Relaxed structures from a DFT study of these cases:
- Si in place of one Ir atom 0.6 Å below the Si-terminated IrSi(011) surface; axes b < a < c
- Si in place of one Ir atom 0.8 Å below the Si-terminated IrSi(011) surface; axes b < a < c
- Si in place of one Ir atom 3.5 Å below the Si-terminated IrSi(011) surface; axes b < a < c

They can include metastable forms, forms that only their symmetry keeps from distorting, and reference structures, such as a clean host or a free molecule. Many lattices were held, and may come from another functional. Learned potentials proposed many of the starting structures, and made any amorphous part.

A slab (31 Ir and 33 Si atoms), relaxed in rev-vdW-DF2 with the first 20 atoms held:
64
Lattice="9.0045 0 0 -2.1388 8.7468 0 0 0 24.1" pbc="T T F"
Si 1.628 0.965 5.5
Si 7.384 2.563 5.5
Si 5.061 5.339 5.5
Si 1.812 6.936 5.5
Ir 3.87 0.513 6.288
Ir 8.356 0.492 6.288
Ir 2.784 4.865 6.288
Ir 7.303 4.887 6.288
Ir 0.675 2.987 6.55
Ir 5.194 3.008 6.55
Ir -0.377 7.381 6.55
Ir 4.108 7.36 6.55
Si 6.166 0.937 7.338
Si 2.918 2.535 7.338
Si 0.594 5.311 7.338
Si 6.351 6.908 7.338
Si 2.835 0.018 8.418
Si 8.591 1.615 8.418
Si 6.268 4.391 8.418
Si 3.02 5.989 8.418
Ir -0.502 3.919 9.248
Ir 3.987 3.913 9.191
Ir -1.564 8.287 9.213
Ir 2.951 8.295 9.225
Ir 1.885 2.034 9.441
Ir 5.331 6.397 9.43
Ir 6.387 2.06 9.48
Ir 0.836 6.402 9.473
Si 5.272 8.738 10.229
Si 4.124 1.59 10.288
Si 1.817 4.336 10.273
Si -1.448 5.951 10.275
Si 0.856 0.619 11.347
Si 4.303 4.944 11.325
Si 1.907 7.767 11.318
Si 7.503 3.406 11.371
Ir 4.171 7.323 11.974
Ir 0.741 2.926 12.164
Ir -0.322 7.295 12.154
Ir 5.263 2.96 12.34
Ir 3.198 1.012 12.425
Ir 7.656 1.043 12.379
Ir 6.556 5.462 12.429
Ir 2.089 5.395 12.46
Si 5.428 0.559 13.184
Si 3.027 3.321 13.243
Si -0.192 4.982 13.215
Si 6.467 7.742 13.227
Si 3.397 6.598 14.094
Si -0.178 2.282 14.34
Si 0.105 8.268 14.323
Si 5.707 4.082 14.408
Ir 2.235 1.963 15.033
Ir 6.517 1.903 15.088
Ir 0.023 0.017 15.318
Ir -1.054 4.406 15.322
Ir 1.166 6.183 15.334
Ir 5.461 6.235 15.308
Ir 2.348 8.679 15.275
Si 1.224 3.886 15.782
Si 4.336 2.229 15.93
Si 4.635 8.432 15.942
Si -1.119 6.719 15.971
Si 3.237 6.458 16.527

A slab (31 Ir and 33 Si atoms), relaxed in rev-vdW-DF2 with the first 20 atoms held:
64
Lattice="9.0045 0 0 -2.1388 8.7468 0 0 0 24.1" pbc="T T F"
Si 1.628 0.965 5.5
Si 7.384 2.563 5.5
Si 5.061 5.339 5.5
Si 1.812 6.936 5.5
Ir 3.87 0.513 6.288
Ir 8.356 0.492 6.288
Ir 2.784 4.865 6.288
Ir 7.303 4.887 6.288
Ir 0.675 2.987 6.55
Ir 5.194 3.008 6.55
Ir -0.377 7.381 6.55
Ir 4.108 7.36 6.55
Si 6.166 0.937 7.338
Si 2.918 2.535 7.338
Si 0.594 5.311 7.338
Si 6.351 6.908 7.338
Si 2.835 0.018 8.418
Si 8.591 1.615 8.418
Si 6.268 4.391 8.418
Si 3.02 5.989 8.418
Ir -0.488 3.927 9.235
Ir 4 3.917 9.241
Ir -1.566 8.296 9.239
Ir 2.954 8.305 9.187
Ir 1.887 2.043 9.47
Ir 6.415 2.058 9.467
Ir 0.845 6.416 9.455
Ir 5.332 6.411 9.455
Si 4.153 1.577 10.228
Si -1.431 5.948 10.243
Si 1.803 4.357 10.293
Si 5.239 8.73 10.256
Si 4.252 5.044 11.345
Si 1.935 7.797 11.314
Si 0.809 0.667 11.353
Si 7.521 3.439 11.366
Ir -0.344 7.326 12.09
Ir 4.15 7.346 12.122
Ir 0.726 2.949 12.229
Ir 5.217 3.002 12.169
Ir 3.148 1.06 12.315
Ir 7.601 1.095 12.386
Ir 6.541 5.489 12.379
Ir 2.057 5.449 12.453
Si 5.35 0.639 13.202
Si 3.029 3.365 13.158
Si 6.474 7.782 13.153
Si -0.207 5.043 13.258
Si 5.782 4.037 14.263
Si 3.246 6.76 14.261
Si 0.098 8.264 14.281
Si -0.268 2.285 14.369
Ir 2.146 1.965 14.869
Ir 6.473 1.907 15.143
Ir 5.426 6.213 15.215
Ir 4.395 0.053 15.288
Ir 1.173 6.138 15.325
Ir 6.824 8.733 15.264
Ir 7.913 4.413 15.363
Si 4.21 2.482 15.882
Si 1.164 3.833 15.851
Si -1.136 6.731 15.911
Si 4.509 8.343 15.875
Si 3.657 5 16.202

A slab (31 Ir and 33 Si atoms), relaxed in rev-vdW-DF2 with the first 20 atoms held:
64
Lattice="9.0045 0 0 -2.1388 8.7468 0 0 0 24.1" pbc="T T F"
Si 1.628 0.965 5.5
Si 7.384 2.563 5.5
Si 5.061 5.339 5.5
Si 1.812 6.936 5.5
Ir 3.87 0.513 6.288
Ir 8.356 0.492 6.288
Ir 2.784 4.865 6.288
Ir 7.303 4.887 6.288
Ir 0.675 2.987 6.55
Ir 5.194 3.008 6.55
Ir -0.377 7.381 6.55
Ir 4.108 7.36 6.55
Si 6.166 0.937 7.338
Si 2.918 2.535 7.338
Si 0.594 5.311 7.338
Si 6.351 6.908 7.338
Si 2.835 0.018 8.418
Si 8.591 1.615 8.418
Si 6.268 4.391 8.418
Si 3.02 5.989 8.418
Ir -0.484 3.94 9.188
Ir 4.009 3.909 9.238
Ir 2.947 8.308 9.193
Ir -1.564 8.3 9.253
Ir 6.42 2.054 9.449
Ir 1.877 2.045 9.47
Ir 0.86 6.426 9.467
Ir 5.329 6.423 9.471
Si 4.139 1.556 10.215
Si -1.403 5.958 10.215
Si 1.793 4.34 10.299
Si 5.223 8.737 10.302
Si 7.55 3.4 11.318
Si 4.222 5.083 11.32
Si 0.822 0.658 11.37
Si 1.977 7.796 11.352
Ir 5.194 2.989 12.026
Ir -0.318 7.312 12.156
Ir 4.179 7.339 12.23
Ir 3.141 1.07 12.334
Ir 0.716 2.944 12.289
Ir 6.54 5.47 12.298
Ir 2.086 5.428 12.434
Ir 7.624 1.084 12.455
Si 5.358 0.646 13.234
Si 3.059 3.374 13.169
Si -0.251 5 13.221
Si 6.482 7.743 13.161
Si 5.807 3.974 14.083
Si 0.004 8.483 14.296
Si -0.249 2.36 14.443
Si 3.216 6.6 14.366
Ir 2.168 2.111 14.95
Ir 0.927 6.244 14.993
Ir 5.444 6.143 15.14
Ir 8.848 0.045 15.248
Ir 6.5 1.932 15.223
Ir 4.397 0.044 15.297
Ir 7.833 4.426 15.498
Si 1.207 4.07 15.778
Si -1.197 6.833 15.865
Si 4.459 8.251 15.907
Si 4.23 2.351 15.977
Si 5.625 4.231 16.604

A slab (31 Ir and 33 Si atoms), relaxed in rev-vdW-DF2 with the first 20 atoms held:
64
Lattice="9.0045 0 0 -2.1388 8.7468 0 0 0 24.1" pbc="T T F"
Si 1.628 0.965 5.5
Si 7.384 2.563 5.5
Si 5.061 5.339 5.5
Si 1.812 6.936 5.5
Ir 3.87 0.513 6.288
Ir 8.356 0.492 6.288
Ir 2.784 4.865 6.288
Ir 7.303 4.887 6.288
Ir 0.675 2.987 6.55
Ir 5.194 3.008 6.55
Ir -0.377 7.381 6.55
Ir 4.108 7.36 6.55
Si 6.166 0.937 7.338
Si 2.918 2.535 7.338
Si 0.594 5.311 7.338
Si 6.351 6.908 7.338
Si 2.835 0.018 8.418
Si 8.591 1.615 8.418
Si 6.268 4.391 8.418
Si 3.02 5.989 8.418
Ir -0.491 3.927 9.221
Ir 3.985 3.933 9.216
Ir -1.564 8.299 9.22
Ir 2.962 8.298 9.228
Ir 6.388 2.071 9.442
Ir 0.821 6.43 9.438
Ir 5.348 6.401 9.435
Ir 1.901 2.045 9.461
Si 7.412 0.012 10.26
Si 4.14 1.587 10.281
Si 1.803 4.371 10.324
Si -1.437 5.947 10.264
Si 0.864 0.598 11.35
Si 7.548 3.343 11.341
Si 1.933 7.722 11.318
Si 4.302 4.927 11.362
Ir 4.199 7.296 11.995
Ir 0.789 2.904 12.195
Ir -0.293 7.276 12.172
Ir 5.32 2.901 12.283
Ir 3.194 1.007 12.414
Ir 7.718 0.998 12.441
Ir 6.592 5.415 12.404
Ir 2.104 5.407 12.576
Si -0.206 4.911 13.145
Si 5.436 0.536 13.165
Si 3.083 3.287 13.242
Si 6.472 7.665 13.266
Si 3.519 6.721 14.191
Si -0.011 8.367 14.281
Si -0.172 2.387 14.394
Si 5.79 4.019 14.423
Si 1.274 6.114 14.969
Ir 6.548 1.791 15.058
Ir 2.175 1.895 15.124
Ir 5.63 6.252 15.233
Ir 2.255 8.582 15.212
Ir 0.011 0.05 15.324
Ir 3.35 4.5 15.263
Ir -0.851 4.663 15.401
Si 4.388 2.343 15.828
Si 4.527 8.271 15.952
Si 1.203 3.785 16.141
Si -1.381 6.811 16.359

A slab (31 Ir and 33 Si atoms), relaxed in rev-vdW-DF2 with the first 20 atoms held:
64
Lattice="9.0045 0 0 -2.1388 8.7468 0 0 0 24.1" pbc="T T F"
Si 1.628 0.965 5.5
Si 7.384 2.563 5.5
Si 5.061 5.339 5.5
Si 1.812 6.936 5.5
Ir 3.87 0.513 6.288
Ir 8.356 0.492 6.288
Ir 2.784 4.865 6.288
Ir 7.303 4.887 6.288
Ir 0.675 2.987 6.55
Ir 5.194 3.008 6.55
Ir -0.377 7.381 6.55
Ir 4.108 7.36 6.55
Si 6.166 0.937 7.338
Si 2.918 2.535 7.338
Si 0.594 5.311 7.338
Si 6.351 6.908 7.338
Si 2.835 0.018 8.418
Si 8.591 1.615 8.418
Si 6.268 4.391 8.418
Si 3.02 5.989 8.418
Ir 3.996 3.906 9.217
Ir -1.564 8.272 9.23
Ir 2.949 8.3 9.242
Ir -0.498 3.927 9.257
Ir 1.886 2.017 9.437
Ir 5.313 6.405 9.42
Ir 6.395 2.064 9.46
Ir 0.833 6.414 9.493
Si 1.81 4.317 10.2
Si 5.264 8.74 10.215
Si 4.133 1.602 10.272
Si 7.533 5.959 10.294
Si 4.266 5.015 11.335
Si 1.852 7.834 11.328
Si 0.807 0.65 11.359
Si 7.45 3.456 11.368
Ir 4.136 7.376 11.983
Ir 0.71 3.001 12.071
Ir 5.214 2.987 12.232
Ir -0.362 7.348 12.206
Ir 7.611 1.103 12.333
Ir 2.008 5.515 12.304
Ir 3.118 1.105 12.385
Ir 6.533 5.478 12.464
Si 5.357 0.622 13.177
Si 2.976 3.439 13.22
Si -0.195 5.048 13.178
Si 6.393 7.786 13.222
Si 3.146 6.715 14.083
Si -0.219 2.358 14.267
Si 0.077 8.375 14.321
Si 5.537 4.083 14.366
Ir 6.487 1.904 14.997
Ir 2.12 1.977 15.076
Ir 7.876 4.532 15.247
Ir 5.428 6.358 15.188
Ir 0.012 0.075 15.308
Ir 2.215 8.693 15.276
Ir 3.28 4.548 15.437
Si 1.03 3.977 15.808
Si 4.324 2.382 15.899
Si 4.591 8.486 15.902
Si -1.362 6.709 15.988
Si 3.049 6.695 16.553

A slab (31 Ir and 33 Si atoms), relaxed in rev-vdW-DF2 with the first 20 atoms held:
64
Lattice="9.0045 0 0 -2.1388 8.7468 0 0 0 24.1" pbc="T T F"
Si 1.628 0.965 5.5
Si 7.384 2.563 5.5
Si 5.061 5.339 5.5
Si 1.812 6.936 5.5
Ir 3.87 0.513 6.288
Ir 8.356 0.492 6.288
Ir 2.784 4.865 6.288
Ir 7.303 4.887 6.288
Ir 0.675 2.987 6.55
Ir 5.194 3.008 6.55
Ir -0.377 7.381 6.55
Ir 4.108 7.36 6.55
Si 6.166 0.937 7.338
Si 2.918 2.535 7.338
Si 0.594 5.311 7.338
Si 6.351 6.908 7.338
Si 2.835 0.018 8.418
Si 8.591 1.615 8.418
Si 6.268 4.391 8.418
Si 3.02 5.989 8.418
Ir -0.486 3.937 9.187
Ir 2.949 8.312 9.204
Ir 4.005 3.93 9.26
Ir -1.558 8.285 9.252
Ir 6.422 2.057 9.439
Ir 1.895 2.047 9.467
Ir 0.859 6.424 9.451
Ir 5.32 6.42 9.485
Si 4.162 1.584 10.211
Si -1.415 5.94 10.208
Si 1.791 4.36 10.291
Si 5.227 8.739 10.313
Si 0.812 0.692 11.341
Si 7.541 3.42 11.335
Si 1.992 7.787 11.346
Si 4.247 5.051 11.376
Ir 5.248 2.949 12.106
Ir -0.314 7.329 12.056
Ir 0.748 2.987 12.187
Ir 3.113 1.121 12.316
Ir 6.556 5.456 12.306
Ir 4.181 7.336 12.285
Ir 7.677 1.077 12.448
Ir 2.052 5.487 12.474
Si 3.053 3.393 13.146
Si 6.509 7.729 13.132
Si 5.342 0.651 13.21
Si -0.225 5.056 13.187
Si 0.09 8.424 14.107
Si -0.232 2.43 14.35
Si 5.62 4.063 14.256
Si 2.992 6.768 14.43
Ir 6.492 1.856 15.049
Ir 5.454 6.405 14.953
Ir -0.006 0.102 15.199
Ir 2.034 1.987 15.194
Ir 3.302 4.505 15.197
Ir 7.85 4.559 15.286
Ir 4.245 0.057 15.387
Si 1.057 4.096 15.83
Si 4.374 2.507 15.858
Si 4.465 8.357 15.856
Si -1.455 6.707 16.116
Si -0.04 8.715 16.615

A slab (31 Ir and 33 Si atoms), relaxed in rev-vdW-DF2 with the first 20 atoms held:
64
Lattice="9.0045 0 0 -2.1388 8.7468 0 0 0 24.1" pbc="T T F"
Si 1.628 0.965 5.5
Si 7.384 2.563 5.5
Si 5.061 5.339 5.5
Si 1.812 6.936 5.5
Ir 3.87 0.513 6.288
Ir 8.356 0.492 6.288
Ir 2.784 4.865 6.288
Ir 7.303 4.887 6.288
Ir 0.675 2.987 6.55
Ir 5.194 3.008 6.55
Ir -0.377 7.381 6.55
Ir 4.108 7.36 6.55
Si 6.166 0.937 7.338
Si 2.918 2.535 7.338
Si 0.594 5.311 7.338
Si 6.351 6.908 7.338
Si 2.835 0.018 8.418
Si 8.591 1.615 8.418
Si 6.268 4.391 8.418
Si 3.02 5.989 8.418
Ir -0.491 3.921 9.197
Ir 4.014 3.933 9.229
Ir -1.566 8.279 9.179
Ir 2.914 8.327 9.211
Ir 1.912 2.036 9.49
Ir 6.441 2.031 9.479
Ir 0.839 6.403 9.481
Ir 5.31 6.424 9.453
Si 4.174 1.626 10.23
Si 1.805 4.325 10.311
Si -1.437 5.929 10.294
Si 5.236 8.698 10.29
Si 0.821 0.527 11.288
Si 2.185 7.55 11.299
Si 7.717 3.337 11.391
Si 4.427 4.94 11.368
Ir 5.302 2.753 12.203
Ir -0.063 7.452 12.233
Ir 1.03 2.749 12.326
Ir 4.33 7.222 12.345
Ir 7.75 1.025 12.41
Ir 2.159 5.386 12.433
Ir 6.79 5.356 12.468
Si 2.947 1.072 12.563
Si 3.27 3.466 13.285
Si -0.032 4.886 13.308
Si 6.657 7.701 13.27
Si 5.62 0.545 13.399
Si 5.794 3.836 14.419
Si -0.059 2.167 14.455
Si 3.373 6.561 14.49
Si 0.182 8.142 14.527
Ir 2.329 1.783 14.867
Ir 5.711 6.175 15.09
Ir 1.143 6.06 15.231
Ir 6.724 1.695 15.252
Ir -0.983 4.225 15.381
Ir 3.565 4.308 15.438
Ir 2.402 8.64 15.394
Ir -2.014 8.669 15.394
Si 1.288 3.758 15.939
Si 4.518 2.223 15.955
Si -1.076 6.553 15.998
Si 4.695 8.147 15.974
